Relaxed surfaces of Ir2RuPdTe8 (P21/m)

Miller indices refer to the conventional cell with roughly a = 26.6 Å, b = 4.0 Å, c = 5.3 Å, beta = 90.2°. A slab's termination, or an adsorbate's site, needn't be the most stable one. Unless it was free, the lattice is the bulk crystal's, which may come from another functional.

A (30-1) slab (12 Ir, 6 Pd, 6 Ru and 48 Te atoms), relaxed in r2SCAN+rVV10:
72
Lattice="4.0351 0 0 0 31.2878 0 0 0 28.9329" pbc="T T F"
Te 1.009 16.693 7.36
Te 3.026 28.053 8.116
Te 1.009 2.809 8.402
Te 1.009 8.331 8.377
Te 3.026 14.304 8.551
Ir 3.026 16.963 9.101
Ir 3.026 1.228 9.202
Te 3.026 19.64 9.221
Te 1.009 25.717 9.279
Te 3.026 5.866 9.519
Pd 1.009 12.859 9.654
Te 1.009 30.963 9.737
Ru 1.009 28.392 9.863
Ru 3.026 8.599 10.107
Te 3.026 11.187 10.232
Pd 3.026 24.269 10.422
Ir 1.009 4.405 10.647
Te 1.009 17.247 10.766
Ir 1.009 20.001 10.998
Te 1.009 22.615 10.953
Te 3.026 2.818 11.26
Te 3.026 28.336 11.501
Te 1.009 8.452 11.75
Te 1.009 14.351 11.81
Te 3.026 19.903 12.648
Te 3.026 25.687 12.655
Te 1.009 5.779 12.839
Te 1.009 0.001 13.019
Te 3.026 11.535 13.165
Ir 3.026 14.159 13.463
Te 3.026 16.879 13.722
Ir 3.026 29.687 13.714
Te 1.009 22.994 13.954
Pd 1.009 9.865 14.051
Te 3.026 3.078 14.342
Ru 1.009 25.58 14.358
Ru 3.026 5.708 14.575
Te 1.009 28.209 14.591
Pd 3.026 21.422 14.882
Te 3.026 8.294 14.979
Ir 1.009 1.601 15.218
Te 1.009 14.409 15.211
Ir 1.009 17.129 15.47
Te 1.009 19.752 15.768
Te 3.026 -0.001 15.914
Te 3.026 25.509 16.094
Te 1.009 5.6 16.278
Te 1.009 11.385 16.285
Te 3.026 16.937 17.123
Te 3.026 22.836 17.183
Te 1.009 2.952 17.432
Te 1.009 28.47 17.673
Ir 3.026 11.287 17.935
Te 3.026 8.673 17.98
Te 3.026 14.041 18.167
Ir 3.026 26.882 18.285
Pd 1.009 7.019 18.511
Te 1.009 20.101 18.701
Ru 1.009 22.689 18.826
Ru 3.026 2.895 19.07
Te 3.026 0.324 19.196
Pd 3.026 18.429 19.279
Te 1.009 25.422 19.414
Te 3.026 5.571 19.654
Te 1.009 11.648 19.712
Ir 1.009 30.06 19.731
Ir 1.009 14.325 19.832
Te 1.009 16.984 20.382
Te 3.026 28.479 20.531
Te 3.026 22.957 20.556
Te 1.009 3.235 20.817
Te 3.026 14.594 21.573

A (301) slab (12 Ir, 6 Pd, 6 Ru and 48 Te atoms), relaxed in r2SCAN+rVV10:
72
Lattice="4.0351 0 0 0 30.8539 0 0 0 29.0483" pbc="T T F"
Te 3.026 12.116 7.347
Te 3.026 18.115 7.447
Te 3.026 20.743 8.3
Te 3.026 26.47 8.324
Te 1.009 15.199 8.612
Ir 1.009 12.582 8.98
Ir 1.009 28.08 9.042
Te 1.009 9.837 9.223
Te 3.026 29.734 9.173
Te 3.026 4.047 9.409
Te 1.009 23.59 9.554
Ru 3.026 16.7 9.659
Pd 3.026 1.4 9.911
Pd 1.009 20.848 10.155
Ru 1.009 5.461 10.44
Te 1.009 18.14 10.465
Ir 3.026 25.006 10.648
Te 3.026 12.393 10.699
Te 3.026 7.047 11.025
Ir 3.026 9.668 11.02
Te 1.009 26.672 11.185
Te 1.009 1.318 11.445
Te 3.026 15.28 11.825
Te 3.026 20.976 11.934
Te 1.009 4.089 12.482
Te 1.009 9.735 12.685
Te 3.026 23.685 12.856
Te 3.026 29.24 13.06
Te 1.009 18.023 13.34
Ir 1.009 15.402 13.518
Ir 1.009 0.04 13.692
Te 1.009 12.694 13.78
Te 3.026 6.844 14.008
Ru 3.026 19.573 14.138
Pd 3.026 4.161 14.32
Te 1.009 26.39 14.426
Te 3.026 1.479 14.622
Pd 1.009 23.708 14.729
Ru 1.009 8.295 14.911
Te 1.009 21.024 15.04
Te 3.026 15.174 15.269
Ir 3.026 27.828 15.356
Ir 3.026 12.466 15.53
Te 3.026 9.846 15.708
Te 1.009 29.483 15.988
Te 1.009 4.184 16.193
Te 3.026 18.134 16.363
Te 3.026 23.78 16.567
Te 1.009 6.893 17.114
Te 1.009 12.589 17.223
Te 3.026 26.55 17.603
Te 3.026 1.196 17.864
Ir 1.009 18.201 18.028
Te 1.009 20.821 18.023
Te 1.009 15.476 18.349
Ir 1.009 2.863 18.4
Te 3.026 9.729 18.584
Ru 3.026 22.408 18.609
Pd 3.026 7.021 18.893
Pd 1.009 26.469 19.137
Ru 1.009 11.168 19.389
Te 3.026 4.279 19.495
Te 1.009 23.821 19.639
Te 3.026 18.032 19.825
Te 1.009 28.989 19.875
Ir 3.026 30.643 20.007
Ir 3.026 15.287 20.068
Te 3.026 12.67 20.436
Te 1.009 1.399 20.724
Te 1.009 7.126 20.748
Te 1.009 9.754 21.602
Te 1.009 15.753 21.701

A (100) slab (4 Ir, 2 Pd, 2 Ru and 16 Te atoms), relaxed in r2SCAN+rVV10 with the first 14 atoms held:
24
Lattice="4.0351 0 0 0 5.4232 0 0 0 39.3277" pbc="T T F"
Te 3.026 1.625 12.501
Te 1.009 4.212 13.749
Ir 3.026 2.888 14.93
Te 1.009 1.39 15.704
Te 3.026 4.166 17.211
Pd 1.009 0.353 18.181
Te 3.026 1.97 19.04
Te 1.009 4.63 20.601
Ru 3.026 3.122 21.385
Te 1.009 1.619 22.27
Te 3.026 4.276 23.786
Ir 1.009 0.372 24.561
Te 3.026 1.699 25.714
Te 1.009 4.553 27.005
Te 1.009 4.395 7.161
Pd 3.026 0.334 8.269
Te 1.009 1.955 8.895
Te 3.026 4.511 10.633
Ir 1.009 2.991 11.362
Ir 3.026 0.5 28.138
Te 1.009 2.005 28.918
Te 3.026 4.717 30.497
Ru 1.009 3.12 31.154
Te 3.026 1.752 32.132

A (20-1) slab (12 Ir, 6 Pd, 6 Ru and 48 Te atoms), relaxed in r2SCAN+rVV10 with the first 45 atoms held:
72
Lattice="4.0351 0 0 0 28.7641 0 0 0 31.9691" pbc="T T F"
Te 1.009 15.446 11.592
Pd 1.009 5.426 11.79
Ir 1.009 12.847 11.875
Te 1.009 10.117 12.086
Te 1.009 24.427 12.2
Te 3.026 18.746 12.492
Te 3.026 4.003 12.942
Ir 3.026 22.847 12.97
Ru 3.026 1.394 13.084
Te 3.026 27.497 13.206
Te 3.026 12.972 13.557
Te 1.009 7.3 13.714
Te 1.009 21.539 14.065
Ru 1.009 18.878 14.187
Te 1.009 16.269 14.329
Ir 1.009 26.189 14.3
Te 1.009 1.525 14.778
Te 3.026 24.609 15.07
Te 3.026 10.155 15.185
Ir 3.026 7.425 15.395
Pd 3.026 14.846 15.481
Te 3.026 4.826 15.679
Te 3.026 19.104 15.917
Te 1.009 27.809 16.344
Te 1.009 13.323 16.582
Pd 1.009 3.303 16.78
Ir 1.009 10.724 16.865
Te 1.009 7.994 17.076
Te 1.009 22.304 17.191
Te 3.026 16.623 17.482
Te 3.026 1.88 17.932
Ir 3.026 20.724 17.961
Ru 3.026 28.035 18.074
Te 3.026 25.374 18.196
Te 3.026 10.849 18.547
Te 1.009 5.177 18.704
Te 1.009 19.416 19.055
Ru 1.009 16.755 19.177
Te 1.009 14.146 19.319
Ir 1.009 24.066 19.29
Te 1.009 28.166 19.769
Te 3.026 22.486 20.06
Te 3.026 8.032 20.175
Ir 3.026 5.302 20.386
Pd 3.026 12.722 20.471
Te 1.009 26.414 7.334
Te 3.026 20.193 7.693
Te 3.026 0.587 8.138
Ir 3.026 24.943 8.319
Te 1.009 23.404 8.759
Te 1.009 8.852 8.89
Te 1.009 18.147 9.274
Ru 1.009 20.902 9.319
Ir 1.009 28.216 9.421
Te 3.026 12.181 10.186
Te 3.026 26.742 10.244
Te 3.026 6.731 10.5
Ir 3.026 9.505 10.522
Pd 3.026 16.926 10.626
Te 3.026 21.204 10.956
Te 1.009 1.355 11.267
Te 3.026 2.748 20.821
Te 3.026 16.461 20.909
Te 1.009 25.704 21.319
Pd 1.009 1.21 21.66
Ir 1.009 8.648 21.73
Te 1.009 11.405 21.772
Te 1.009 5.982 22.075
Te 3.026 28.669 22.932
Ru 3.026 26.168 22.976
Te 3.026 9.306 23.371
Te 1.009 25.634 24.541
